Relaxed point defects in AgCuZnSnSe4 (I-4)

Each is one defect in a periodic cell, named by the atoms that it adds and removes. Nearby atoms may have rearranged, and its site needn't be the most stable one. Unless it was free, the lattice is the bulk crystal's, which may come from another functional.

One interstitial Se atom (Ag6Cu6Se25Sn6Zn6, charge -2), loosely relaxed in r2SCAN+rVV10:
49
Lattice="2.902 -8.706 -5.7655 2.902 8.706 -5.7655 8.706 -2.902 5.7655" pbc="T T T"
Cu 6.077 -2.725 -8.43
Se 7.158 1.479 -7.262
Se 4.451 4.325 -7.261
Se 7.191 -4.398 -7.154
Se 4.529 -1.357 -7.221
Se 10.326 -1.424 -7.197
Ag 2.911 -8.658 -5.758
Ag 3.007 -2.964 -5.845
Zn 5.892 -5.951 -5.745
Ag 8.635 -2.775 -5.73
Zn 5.871 0.035 -5.748
Se 10.254 -4.417 -4.466
Se 7.444 -7.257 -4.428
Se 4.442 -4.548 -4.371
Se 4.361 1.403 -4.425
Se 13.07 -1.224 -4.345
Se 7.164 4.508 -4.326
Se 7.173 -1.31 -4.216
Se 10.064 1.305 -4.183
Se 4.42 7.218 -4.24
Cu 8.846 -5.812 -3.241
Cu 2.79 0.122 -3.234
Sn 5.925 -8.628 -2.887
Cu 2.953 -5.751 -2.927
Sn 11.639 -2.864 -2.946
Sn 5.817 2.869 -2.876
Cu 8.651 -0.061 -2.79
Cu 8.63 5.75 -2.825
Sn 5.721 -2.955 -2.704
Sn 12.013 -8.181 -2.184
Se 7.431 -4.689 -1.711
Se 3.838 -1.407 -1.702
Se 10.009 -1.564 -1.452
Se 10.066 4.378 -1.499
Se 9.714 -6.957 -1.375
Se 1.81 1.228 -1.426
Se 7.408 1.481 -1.398
Ag 5.621 -0.163 -0.401
Zn 8.571 -3.207 -0.215
Zn 8.644 -8.579 0.037
Ag 5.811 -5.765 0.043
Zn 2.816 -2.85 -0.037
Ag 11.45 0.096 0.011
Zn 8.883 2.879 0.037
Se 6.825 -2.07 1.036
Se 8.498 -0.339 1.214
Se 10.136 -4.245 1.311
Se 10.451 1.919 1.585
Sn 8.732 -5.779 2.829

One interstitial Se atom (Ag6Cu6Se25Sn6Zn6, charge -1, atomic moments summing to 0.7 μB), loosely relaxed in r2SCAN+rVV10:
49
Lattice="2.902 -8.706 -5.7655 2.902 8.706 -5.7655 8.706 -2.902 5.7655" pbc="T T T"
Cu 6.1 -2.677 -8.456
Se 7.157 1.481 -7.261
Se 7.185 -4.374 -7.168
Se 4.539 -1.373 -7.203
Se 10.321 -1.43 -7.192
Se 4.437 4.32 -7.248
Ag 2.904 -8.672 -5.766
Ag 2.993 -2.959 -5.835
Zn 5.746 5.807 -5.794
Zn 5.924 -5.923 -5.732
Ag 8.672 -2.817 -5.724
Zn 5.848 0.068 -5.749
Zn 11.557 0.057 -5.694
Se 7.438 -7.254 -4.41
Se 4.411 -4.563 -4.373
Se 10.239 -4.456 -4.41
Se 4.338 1.376 -4.372
Se 7.224 -1.273 -4.253
Se 13.074 -1.266 -4.312
Se 7.18 4.49 -4.316
Se 4.454 7.233 -4.288
Se 10.08 1.317 -4.219
Cu 8.813 -5.828 -3.14
Cu 2.779 0.103 -3.11
Sn 5.917 -8.636 -2.878
Cu 2.929 -5.759 -2.907
Sn 5.747 -2.92 -2.888
Sn 11.64 -2.894 -2.923
Sn 5.804 2.882 -2.88
Cu 8.686 -0.028 -2.788
Cu 8.618 5.743 -2.813
Sn 12.019 -8.119 -2.325
Se 7.353 -4.57 -1.728
Se 3.924 -1.515 -1.72
Se 10.012 -1.572 -1.462
Se 10.058 4.372 -1.494
Se 9.772 -7.057 -1.362
Se 1.717 1.359 -1.416
Se 7.392 1.49 -1.419
Ag 5.611 -0.148 -0.404
Zn 8.58 -3.188 -0.191
Ag 5.817 -5.76 0.023
Ag 11.465 0.06 0.02
Zn 8.857 2.884 0.033
Se 6.811 -2.073 1.051
Se 8.453 -0.328 1.153
Se 10.131 -4.24 1.346
Se 10.493 1.951 1.547
Sn 8.724 -5.787 2.841

One interstitial Ag atom (Ag7Cu6Se24Sn6Zn6, charge +1), relaxed in r2SCAN+rVV10:
49
Lattice="2.902 -8.706 -5.7655 2.902 8.706 -5.7655 8.706 -2.902 5.7655" pbc="T T T"
Cu 5.8 -2.882 -8.718
Cu 5.749 2.913 -8.653
Sn 8.537 0.022 -8.632
Se 7.117 -4.32 -7.293
Se 4.534 -1.437 -7.272
Se 7.054 1.511 -7.189
Se 4.473 4.386 -7.248
Se 10.1 -1.484 -7.099
Zn 5.718 -5.688 -5.885
Zn 5.791 -0.001 -5.753
Ag 2.93 2.873 -5.812
Zn 11.597 0.007 -5.727
Ag 8.686 2.928 -5.739
Ag 8.58 -3.097 -5.566
Ag 3.057 -2.731 -5.62
Se 4.323 7.12 -4.36
Se 7.102 -7.059 -4.335
Se 10.195 -4.572 -4.252
Se 4.351 -4.506 -4.269
Se 7.25 -1.297 -4.285
Se 13.065 -1.321 -4.322
Se 4.358 1.321 -4.303
Se 10.15 1.332 -4.302
Se 7.26 4.532 -4.279
Ag 8.706 -8.72 -2.977
Cu 8.737 -5.929 -2.865
Sn 5.825 -2.909 -2.881
Sn 11.625 -2.908 -2.902
Cu 2.954 -0.018 -2.897
Cu 8.703 0.023 -2.899
Sn 5.818 2.906 -2.896
Sn 11.58 2.927 -2.88
Se 7.393 -4.422 -1.504
Se 4.228 -1.475 -1.467
Se 10.035 -1.451 -1.512
Se 1.631 1.412 -1.477
Se 7.396 1.457 -1.469
Se 9.974 4.392 -1.504
Se 10.201 -7.221 -1.338
Zn 8.8 -3.014 -0.152
Zn 2.91 -2.913 -0.007
Ag 5.793 0.014 -0.025
Zn 8.72 2.916 -0.035
Se 7.397 -1.654 1.396
Se 10.209 1.601 1.396
Se 10.142 -4.185 1.493
Sn 8.846 -0.004 2.844
Cu 5.76 -2.773 2.884
Ag 8.682 -2.901 5.712

One interstitial Sn atom (Ag6Cu6Se24Sn7Zn6, charge +2), loosely relaxed in r2SCAN+rVV10:
49
Lattice="2.902 -8.706 -5.7655 2.902 8.706 -5.7655 8.706 -2.902 5.7655" pbc="T T T"
Ag 5.805 -0.029 -11.399
Cu 5.827 -2.861 -8.608
Sn 8.685 -0.076 -8.524
Se 7.149 -4.341 -7.225
Se 10.369 -1.456 -7.191
Se 4.531 -1.438 -7.179
Se 7.115 1.458 -7.219
Se 4.509 4.339 -7.212
Zn 5.773 -5.703 -5.804
Ag 8.676 -2.835 -5.807
Ag 2.919 2.916 -5.775
Zn 5.83 0.024 -5.729
Zn 11.616 -0.009 -5.68
Ag 8.671 2.85 -5.726
Zn 5.804 5.738 -5.704
Se 4.334 -4.475 -4.323
Se 10.26 -4.301 -4.32
Se 7.278 -1.294 -4.285
Se 13.114 -1.273 -4.254
Se 4.358 1.326 -4.304
Se 10.191 1.343 -4.282
Se 7.3 4.496 -4.272
Se 4.401 7.089 -4.259
Se 7.108 -7.063 -4.223
Cu 2.917 0.002 -2.951
Cu 2.943 -5.763 -2.866
Cu 8.594 -5.439 -2.931
Sn 5.815 -2.906 -2.934
Cu 8.775 -0.018 -2.937
Sn 5.796 2.932 -2.923
Sn 11.705 -2.801 -2.765
Se 4.091 -1.593 -1.57
Se 7.489 1.5 -1.566
Se 10.121 4.414 -1.491
Se 10.08 -7.331 -1.413
Se 7.309 -4.292 -1.368
Se 10.016 -1.415 -1.436
Se 1.733 1.289 -1.322
Ag 5.618 -0.036 -0.394
Ag 11.59 -5.762 -0.014
Zn 8.711 -2.86 0.005
Zn 8.931 2.981 -0.023
Se 10.149 -4.184 1.44
Sn 6.961 1.484 1.416
Se 7.273 -1.566 1.507
Se 10.258 1.549 1.56
Sn 8.777 -5.804 2.883
Cu 5.83 -2.892 2.876
Sn 8.913 -0.173 3.058

One interstitial Sn atom (Ag6Cu6Se24Sn7Zn6, charge +1, atomic moments summing to 0.7 μB), relaxed in r2SCAN+rVV10:
49
Lattice="2.902 -8.706 -5.7655 2.902 8.706 -5.7655 8.706 -2.902 5.7655" pbc="T T T"
Ag 5.79 0.01 -11.389
Cu 5.819 -2.839 -8.605
Sn 8.716 -0.028 -8.564
Se 7.128 -4.332 -7.223
Se 4.525 -1.407 -7.197
Se 10.33 -1.436 -7.18
Se 7.13 1.474 -7.234
Se 4.512 4.362 -7.24
Zn 5.82 -5.758 -5.794
Ag 2.92 -2.863 -5.792
Ag 8.665 -2.842 -5.788
Zn 5.849 0.032 -5.748
Zn 11.555 0.056 -5.688
Ag 8.672 2.899 -5.727
Zn 5.781 5.785 -5.723
Se 4.349 -4.502 -4.351
Se 10.231 -4.333 -4.307
Se 7.257 -1.297 -4.274
Se 13.063 -1.242 -4.27
Se 4.355 1.33 -4.341
Se 7.25 4.507 -4.278
Se 7.199 -7.084 -4.248
Se 10.126 1.356 -4.24
Se 4.397 7.117 -4.238
Cu 2.932 -0.014 -3.009
Cu 2.939 -5.77 -2.888
Sn 5.794 -2.928 -2.928
Cu 8.732 -0.025 -2.889
Sn 5.762 2.935 -2.922
Cu 8.662 5.826 -2.885
Cu 8.644 -5.603 -2.843
Sn 11.674 -2.807 -2.793
Se 4.105 -1.564 -1.581
Se 7.475 1.547 -1.55
Se 10.112 4.467 -1.516
Se 9.936 -7.19 -1.356
Se 7.319 -4.317 -1.422
Se 10.005 -1.429 -1.428
Se 1.86 1.167 -1.256
Ag 5.809 -0.213 -0.357
Zn 8.67 -2.886 -0.011
Ag 11.614 0.031 -0.03
Zn 8.948 3.033 -0.026
Se 10.142 -4.194 1.417
Se 7.23 -1.642 1.485
Sn 7.096 1.396 1.469
Se 10.297 1.633 1.493
Sn 8.755 -5.782 2.873
Sn 8.965 -0.189 3.162

Se in place of one Ag atom (Ag5Cu6Se25Sn6Zn6, charge +3), loosely relaxed in r2SCAN+rVV10:
48
Lattice="2.902 -8.706 -5.7655 2.902 8.706 -5.7655 8.706 -2.902 5.7655" pbc="T T T"
Cu 5.782 -2.897 -8.675
Cu 5.812 2.875 -8.664
Se 7.052 -4.392 -7.26
Se 10.25 -1.494 -7.265
Se 4.513 -1.46 -7.233
Se 7.064 1.434 -7.2
Se 4.496 4.317 -7.24
Ag 2.919 -2.899 -5.782
Ag 8.649 -2.94 -5.806
Ag 8.706 2.868 -5.776
Se 2.927 -8.601 -5.68
Zn 5.77 -0.024 -5.698
Zn 5.84 -5.758 -5.642
Se 7.287 -7.143 -4.296
Se 4.34 -4.462 -4.276
Se 10.125 -4.491 -4.33
Se 7.26 -1.335 -4.31
Se 12.998 -1.237 -4.297
Se 4.313 1.306 -4.266
Se 10.173 1.284 -4.289
Se 7.251 4.483 -4.288
Se 4.392 7.02 -4.281
Cu 8.672 -5.759 -2.897
Sn 5.828 -2.892 -2.863
Cu 2.883 -0.007 -2.851
Cu 8.681 -0.007 -2.923
Sn 5.789 2.886 -2.877
Cu 8.72 5.757 -2.887
Sn 5.805 -8.647 -2.843
Sn 11.551 -2.987 -2.83
Se 10.001 -7.203 -1.472
Se 10.017 -1.439 -1.5
Se 1.607 1.479 -1.458
Se 7.466 1.496 -1.507
Se 10.025 4.333 -1.478
Se 7.386 -4.354 -1.441
Se 4.258 -1.418 -1.447
Zn 8.621 -8.664 -0.136
Zn 2.987 -2.95 -0.096
Zn 8.717 -2.889 -0.021
Ag 5.893 0.048 -0.04
Ag 11.615 -0.041 -0.029
Zn 8.705 2.868 0.085
Se 10.19 -4.185 1.443
Se 7.24 -1.619 1.455
Se 10.18 1.528 1.469
Sn 8.795 -5.829 2.811
Sn 8.6 0.034 2.841

Se in place of one Ag atom (Ag5Cu6Se25Sn6Zn6, charge +1), loosely relaxed in r2SCAN+rVV10:
48
Lattice="2.902 -8.706 -5.7655 2.902 8.706 -5.7655 8.706 -2.902 5.7655" pbc="T T T"
Cu 5.739 -2.957 -8.68
Se 7.138 -4.322 -7.261
Se 4.489 -1.454 -7.264
Se 10.306 -1.467 -7.312
Se 7.069 1.457 -7.222
Se 4.401 4.357 -7.22
Ag 2.918 -2.907 -5.777
Ag 8.747 -2.867 -5.788
Zn 5.77 -0.009 -5.754
Ag 8.721 2.861 -5.767
Zn 5.89 -5.717 -5.707
Se 3.414 -8.248 -5.263
Se 10.148 -4.53 -4.36
Se 7.285 -7.134 -4.314
Se 4.356 -4.484 -4.289
Se 7.242 -1.326 -4.327
Se 4.299 1.29 -4.293
Se 10.151 1.26 -4.312
Se 7.23 4.452 -4.323
Se 4.405 6.994 -4.258
Se 12.98 -1.158 -4.22
Sn 5.788 -8.655 -2.872
Cu 8.693 -5.785 -2.909
Sn 11.566 -2.961 -2.911
Sn 5.818 -2.903 -2.886
Cu 2.864 -0.045 -2.896
Cu 8.669 -0.006 -2.905
Sn 5.784 2.868 -2.899
Sn 11.531 2.912 -2.888
Cu 8.719 5.678 -2.897
Cu 2.897 -5.715 -2.814
Se 10.014 -7.232 -1.478
Se 7.383 -4.371 -1.473
Se 4.208 -1.474 -1.475
Se 9.993 -1.486 -1.516
Se 7.362 1.418 -1.482
Se 1.684 1.524 -1.482
Se 10.064 4.365 -1.422
Zn 8.644 -8.697 -0.11
Zn 2.925 -2.981 -0.086
Zn 8.711 2.887 -0.085
Zn 8.715 -2.934 -0.012
Ag 5.804 -0.05 -0.01
Ag 11.552 -0.053 -0.02
Se 10.107 1.532 1.446
Se 10.135 -4.255 1.46
Se 7.221 -1.664 1.453
Sn 8.604 -0.016 2.835

Se in place of one Cu atom (Ag6Cu5Se25Sn6Zn6, charge +1), loosely relaxed in r2SCAN+rVV10:
48
Lattice="2.902 -8.706 -5.7655 2.902 8.706 -5.7655 8.706 -2.902 5.7655" pbc="T T T"
Cu 5.78 -2.954 -8.683
Sn 8.756 -0.158 -8.69
Se 7.086 -4.39 -7.252
Se 4.455 -1.497 -7.273
Se 10.298 -1.581 -7.237
Se 4.372 4.513 -7.169
Se 7.394 1.256 -7.043
Zn 5.833 -5.919 -5.842
Ag 8.672 -2.974 -5.753
Zn 5.7 -0.05 -5.783
Ag 14.379 -2.846 -5.702
Zn 11.593 -0.16 -5.737
Se 4.548 -4.212 -4.445
Se 7.324 -1.231 -4.367
Se 7.205 -7.156 -4.278
Se 10.07 -4.618 -4.313
Se 4.321 1.326 -4.339
Se 10.186 1.289 -4.332
Se 7.21 4.499 -4.317
Se 4.278 7.112 -4.322
Se 12.944 -1.378 -4.176
Cu 8.677 -5.912 -2.859
Sn 11.499 -3.002 -2.929
Cu 8.736 0.042 -2.903
Cu 2.884 0.051 -2.894
Sn 5.789 2.885 -2.904
Sn 5.965 -2.723 -2.817
Se 3.535 -5.305 -2.521
Se 7.435 -4.351 -1.495
Se 9.975 -1.489 -1.507
Se 4.205 -1.404 -1.488
Se 1.517 1.402 -1.452
Se 7.382 1.438 -1.503
Se 9.987 4.356 -1.456
Se 9.963 -7.374 -1.449
Ag 11.435 -5.758 -0.121
Ag 11.553 -0.039 -0.077
Zn 8.702 -2.893 0.007
Zn 2.919 -2.812 0.026
Ag 5.803 0.025 -0.005
Zn 8.675 2.871 -0.021
Ag 5.921 -5.678 0.099
Se 7.229 -1.6 1.442
Se 10.142 1.557 1.431
Se 10.154 -4.189 1.479
Sn 8.609 -5.739 2.806
Cu 5.816 -2.947 2.842
Sn 8.691 -0.024 2.859

Se in place of one Zn atom (Ag6Cu6Se25Sn6Zn5, charge +1, atomic moments summing to 0.8 μB), relaxed in r2SCAN+rVV10:
48
Lattice="2.902 -8.706 -5.7655 2.902 8.706 -5.7655 8.706 -2.902 5.7655" pbc="T T T"
Cu 5.771 -2.931 -8.747
Se 7.134 1.551 -7.513
Se 4.559 -1.421 -7.383
Se 10.261 -1.433 -7.294
Se 4.475 4.302 -7.253
Se 7.075 -4.26 -7.181
Zn 5.812 -5.797 -5.765
Ag 8.671 2.794 -5.836
Zn 5.778 5.73 -5.765
Ag 8.636 -2.744 -5.744
Ag 3.012 2.82 -5.696
Se 6.092 0.332 -5.243
Se 7.298 -7.127 -4.386
Se 10.09 -4.461 -4.374
Se 4.303 -4.446 -4.408
Se 13.005 -1.331 -4.393
Se 4.347 7.088 -4.362
Se 10.142 1.284 -4.318
Se 7.27 4.435 -4.331
Se 7.343 -1.369 -3.952
Se 4.256 1.336 -3.947
Cu 2.812 -5.739 -3.065
Sn 5.814 -8.707 -3.001
Sn 11.609 -2.943 -2.956
Cu 8.706 -5.812 -2.945
Sn 11.569 2.859 -2.874
Cu 8.674 5.787 -2.918
Sn 5.709 -3.05 -2.793
Cu 2.731 -0.142 -2.776
Cu 8.888 0.006 -2.732
Sn 5.856 3.023 -2.729
Se 10.016 -7.232 -1.494
Se 7.414 -4.415 -1.457
Se 1.564 1.482 -1.464
Se 10.009 4.354 -1.49
Se 4.195 -1.508 -1.421
Se 10.118 -1.524 -1.392
Se 7.425 1.461 -1.44
Ag 11.658 -5.675 -0.175
Zn 8.677 -8.698 -0.067
Zn 8.701 -2.935 0.011
Ag 5.843 -0.044 -0.049
Zn 8.709 2.937 0.01
Se 10.134 -4.305 1.445
Se 10.149 1.541 1.415
Se 7.249 -1.622 1.457
Sn 8.671 -0.006 2.862
Ag 8.703 -2.914 5.734

Ag in place of one Se atom (Ag7Cu6Se23Sn6Zn6, charge +1), relaxed in r2SCAN+rVV10:
48
Lattice="2.902 -8.706 -5.7655 2.902 8.706 -5.7655 8.706 -2.902 5.7655" pbc="T T T"
Cu 5.867 -2.881 -8.664
Sn 8.583 0.168 -8.448
Se 10.282 -1.46 -7.305
Se 7.131 -4.369 -7.224
Se 4.538 -1.439 -7.25
Se 4.483 4.342 -7.172
Ag 6.82 1.793 -7.136
Zn 5.89 -5.9 -5.787
Ag 2.949 -2.948 -5.772
Ag 8.735 -2.89 -5.797
Zn 5.682 -0.125 -5.607
Se 7.262 -7.217 -4.298
Se 4.429 -4.546 -4.33
Se 10.159 -4.484 -4.303
Se 13.099 -1.364 -4.335
Se 7.281 -1.326 -4.289
Se 10.194 1.219 -4.321
Se 4.328 1.369 -4.324
Se 7.225 4.44 -4.339
Se 4.444 7.156 -4.222
Cu 2.626 -5.47 -3.171
Cu 8.71 -5.875 -2.956
Sn 5.807 -2.919 -2.871
Sn 11.602 -2.905 -2.884
Cu 2.901 -0.007 -2.925
Cu 8.717 -0.001 -2.878
Sn 11.595 2.879 -2.9
Cu 8.697 5.766 -2.922
Sn 5.82 2.88 -2.835
Se 10.039 -7.268 -1.481
Se 7.427 -4.396 -1.52
Se 4.206 -1.454 -1.496
Se 10.002 -1.486 -1.47
Se 1.604 1.432 -1.499
Se 10.035 4.357 -1.487
Se 7.422 1.438 -1.45
Zn 8.731 -8.782 -0.082
Zn 8.706 -2.945 0.002
Zn 2.907 -2.85 0.017
Ag 0.09 -0.069 0.006
Ag 5.828 -0.053 -0.03
Ag 11.496 0.021 -0.007
Zn 8.719 2.928 0.002
Ag 5.976 -5.707 0.132
Se 10.171 -4.266 1.444
Se 7.272 -1.62 1.457
Se 10.161 1.632 1.493
Sn 8.722 -0.009 2.861

Ag in place of one Se atom (Ag7Cu6Se23Sn6Zn6, charge -1), loosely relaxed in r2SCAN+rVV10:
48
Lattice="2.902 -8.706 -5.7655 2.902 8.706 -5.7655 8.706 -2.902 5.7655" pbc="T T T"
Cu 5.755 -2.872 -8.625
Se 10.261 -1.411 -7.319
Se 7.086 -4.305 -7.211
Se 4.564 -1.351 -7.18
Ag 6.926 1.929 -7.249
Se 4.437 4.304 -7.178
Zn 5.936 -5.882 -5.764
Ag 3.072 -2.972 -5.757
Ag 8.752 -2.867 -5.788
Ag 2.993 8.566 -5.796
Zn 5.83 0.246 -5.735
Zn 5.773 5.803 -5.742
Ag 8.854 2.959 -5.545
Se 7.438 -7.169 -4.413
Se 13.122 -1.385 -4.373
Se 7.212 -1.251 -4.407
Se 4.46 -4.596 -4.25
Se 10.141 -4.497 -4.311
Se 10.232 1.184 -4.295
Se 7.202 4.448 -4.292
Se 4.373 7.048 -4.253
Se 4.268 1.303 -4.174
Cu 2.564 -5.45 -3.214
Cu 8.651 -0.049 -2.95
Sn 5.687 -8.474 -2.854
Cu 8.749 -5.864 -2.908
Sn 5.859 -2.869 -2.861
Sn 11.612 -2.908 -2.875
Cu 2.801 -0.059 -2.852
Sn 11.58 2.864 -2.876
Cu 8.649 5.804 -2.914
Sn 5.757 2.893 -2.816
Se 7.417 -4.469 -1.469
Se 4.162 -1.476 -1.459
Se 9.959 -1.47 -1.473
Se 7.438 1.438 -1.501
Se 9.987 4.345 -1.5
Se 10.05 -7.24 -1.443
Se 1.582 1.461 -1.445
Zn 8.75 -8.808 -0.097
Ag 5.923 -0.146 -0.078
Zn 8.725 -2.995 -0.019
Zn 8.696 2.9 0.004
Ag 11.537 -0.083 0.051
Se 10.18 -4.318 1.449
Se 7.31 -1.671 1.483
Se 10.155 1.611 1.485
Sn 8.707 -0.003 2.885

Ag in place of one Zn atom (Ag7Cu6Se24Sn6Zn5, charge -1), relaxed in r2SCAN+rVV10:
48
Lattice="2.902 -8.706 -5.7655 2.902 8.706 -5.7655 8.706 -2.902 5.7655" pbc="T T T"
Cu 5.789 -2.941 -8.733
Se 4.438 -1.529 -7.355
Se 10.282 -1.433 -7.264
Se 7.159 1.514 -7.349
Se 7.093 -4.295 -7.217
Se 4.512 4.351 -7.244
Zn 5.809 -5.766 -5.761
Ag 8.695 -2.852 -5.768
Ag 5.79 -0.016 -5.768
Zn 11.593 -0.017 -5.767
Ag 2.972 2.901 -5.752
Ag 8.686 2.856 -5.757
Ag 14.487 -2.925 -5.738
Se 7.296 -7.114 -4.367
Se 10.117 -4.499 -4.343
Se 4.379 -4.427 -4.32
Se 13.034 -1.311 -4.296
Se 10.16 1.295 -4.279
Se 7.24 4.457 -4.289
Se 4.377 7.111 -4.308
Se 7.336 -1.342 -4.173
Se 4.283 1.345 -4.169
Cu 2.918 -5.758 -2.959
Sn 5.812 -8.655 -2.923
Cu 8.687 -5.799 -2.902
Sn 5.867 -2.906 -2.851
Sn 11.59 -2.946 -2.906
Sn 11.608 2.893 -2.872
Cu 8.684 5.794 -2.901
Cu 2.843 0.014 -2.811
Cu 8.784 -0.028 -2.818
Sn 5.752 2.912 -2.845
Se 9.988 -7.265 -1.476
Se 4.219 -1.48 -1.464
Se 7.405 1.468 -1.487
Se 10.01 4.345 -1.466
Se 7.414 -4.394 -1.415
Se 10.08 -1.483 -1.413
Se 1.544 1.481 -1.412
Ag 5.844 -0.03 -0.051
Ag 11.582 -5.788 -0.037
Zn 2.92 -2.912 0.009
Zn 8.728 -2.919 0.015
Zn 8.681 2.898 -0.003
Se 10.13 1.551 1.422
Se 10.171 -4.22 1.501
Se 7.258 -1.612 1.47
Sn 8.69 0.001 2.885

Ag in place of one Sn atom (Ag7Cu6Se24Sn5Zn6, charge -3), relaxed in r2SCAN+rVV10:
48
Lattice="2.902 -8.706 -5.7655 2.902 8.706 -5.7655 8.706 -2.902 5.7655" pbc="T T T"
Cu 5.912 -2.944 -8.632
Sn 8.692 0.014 -8.628
Cu 5.753 2.881 -8.578
Se 4.53 -1.497 -7.273
Se 7.116 -4.347 -7.183
Se 10.303 -1.45 -7.226
Se 7.095 1.418 -7.179
Se 4.472 4.403 -7.198
Zn 5.808 -5.674 -5.779
Ag 2.918 -2.895 -5.769
Ag 8.673 -2.91 -5.773
Zn 5.672 0 -5.699
Se 7.224 -7.126 -4.32
Se 10.197 -4.501 -4.337
Se 7.238 -1.299 -4.291
Se 13.048 -1.342 -4.273
Se 4.299 1.312 -4.335
Se 10.147 1.28 -4.315
Se 7.301 4.504 -4.317
Se 4.383 7.122 -4.307
Se 4.301 -4.504 -4.221
Cu 2.895 0.039 -2.953
Cu 8.722 -5.817 -2.947
Sn 5.785 -2.864 -2.877
Cu 8.656 0.048 -2.864
Ag 5.801 2.895 -2.91
Sn 11.583 2.895 -2.894
Cu 8.679 5.786 -2.904
Sn 11.598 -2.953 -2.842
Se 10.036 -7.269 -1.487
Se 7.417 -4.347 -1.517
Se 9.981 -1.463 -1.519
Se 4.19 -1.401 -1.489
Se 10.002 4.324 -1.458
Se 7.411 1.429 -1.441
Se 1.597 1.468 -1.439
Zn 8.718 -8.714 0
Ag 5.802 -5.766 -0.011
Zn 3.034 -2.917 0.047
Zn 8.69 -2.888 -0.011
Ag 5.855 0.001 -0.008
Ag 11.597 -0.047 -0.035
Zn 8.701 2.767 -0.024
Ag 11.605 5.781 -0.02
Se 10.139 -4.209 1.462
Se 7.27 -1.608 1.514
Se 10.236 1.612 1.483
Sn 8.775 0.007 2.848

Ag in place of one Sn atom (Ag7Cu6Se24Sn5Zn6, charge -2, atomic moments summing to 0.8 μB), relaxed in r2SCAN+rVV10:
48
Lattice="2.902 -8.706 -5.7655 2.902 8.706 -5.7655 8.706 -2.902 5.7655" pbc="T T T"
Cu 5.897 -2.954 -8.614
Sn 8.69 0.006 -8.628
Cu 5.76 2.888 -8.589
Se 4.509 -1.507 -7.276
Se 7.133 -4.343 -7.168
Se 10.298 -1.456 -7.225
Se 7.103 1.429 -7.187
Se 4.476 4.4 -7.208
Zn 5.816 -5.699 -5.767
Ag 2.901 -2.894 -5.751
Ag 2.917 2.858 -5.786
Ag 2.916 8.677 -5.769
Ag 8.671 -2.888 -5.738
Zn 5.676 0.007 -5.743
Se 7.232 -7.142 -4.318
Se 10.19 -4.508 -4.34
Se 7.218 -1.282 -4.293
Se 13.056 -1.334 -4.284
Se 4.31 1.294 -4.328
Se 10.143 1.288 -4.316
Se 7.293 4.505 -4.311
Se 4.385 7.1 -4.301
Se 4.312 -4.502 -4.238
Cu 8.718 -5.822 -2.946
Sn 5.783 -2.874 -2.875
Sn 11.599 -2.942 -2.874
Cu 2.9 0.04 -2.938
Cu 8.655 0.038 -2.855
Ag 5.782 2.908 -2.917
Sn 11.585 2.898 -2.896
Cu 8.678 5.783 -2.903
Se 10.035 -7.266 -1.485
Se 7.418 -4.349 -1.519
Se 4.198 -1.399 -1.488
Se 9.995 -1.448 -1.503
Se 7.38 1.439 -1.455
Se 10.011 4.338 -1.459
Se 1.598 1.466 -1.439
Zn 8.715 -8.714 -0.007
Ag 5.805 -5.754 -0.005
Zn 3.032 -2.918 0.027
Zn 8.687 -2.89 -0.015
Ag 5.874 -0.014 0.006
Zn 8.703 2.787 -0.045
Se 10.134 -4.203 1.466
Se 7.272 -1.61 1.513
Se 10.225 1.6 1.471
Sn 8.763 0.004 2.859

Cu in place of one Se atom (Ag6Cu7Se23Sn6Zn6, charge +1), relaxed in r2SCAN+rVV10:
48
Lattice="2.902 -8.706 -5.7655 2.902 8.706 -5.7655 8.706 -2.902 5.7655" pbc="T T T"
Cu 5.895 -2.931 -8.706
Sn 8.461 0.219 -8.412
Cu 5.92 0.539 -8.177
Se 4.56 -1.352 -7.354
Se 10.267 -1.373 -7.282
Se 7.114 -4.375 -7.213
Se 4.538 4.32 -7.202
Zn 5.884 -5.891 -5.754
Ag 8.754 -2.882 -5.847
Ag 2.972 -2.902 -5.73
Ag 3.021 8.577 -5.69
Zn 5.651 -0.086 -5.578
Se 7.205 -7.236 -4.258
Se 4.416 -4.531 -4.322
Se 10.098 -4.534 -4.35
Se 13.082 -1.42 -4.278
Se 7.274 -1.322 -4.337
Se 10.234 1.217 -4.272
Se 4.304 1.39 -4.298
Se 7.269 4.462 -4.291
Se 4.523 7.071 -4.25
Cu 2.748 -5.644 -3.082
Cu 8.694 -5.908 -2.958
Sn 5.804 -2.901 -2.879
Sn 11.426 -2.906 -2.905
Cu 2.888 0.026 -2.888
Cu 8.656 0.02 -2.888
Cu 8.68 5.825 -2.863
Sn 5.82 2.906 -2.845
Se 10.092 -7.218 -1.476
Se 7.433 -4.38 -1.539
Se 4.223 -1.433 -1.497
Se 10.05 4.366 -1.481
Se 9.943 -1.436 -1.437
Se 1.574 1.437 -1.442
Se 7.388 1.443 -1.439
Zn 8.733 -8.685 -0.108
Zn 2.976 -2.906 -0.024
Zn 8.669 -2.941 0.019
Ag 5.808 -0.041 0.021
Ag 11.54 0.046 -0.039
Zn 8.737 2.916 -0.02
Ag 6.114 -5.619 0.248
Se 10.181 -4.22 1.454
Se 7.257 -1.61 1.487
Se 10.158 1.617 1.482
Sn 8.748 -5.818 2.899
Sn 8.733 -0.015 2.872
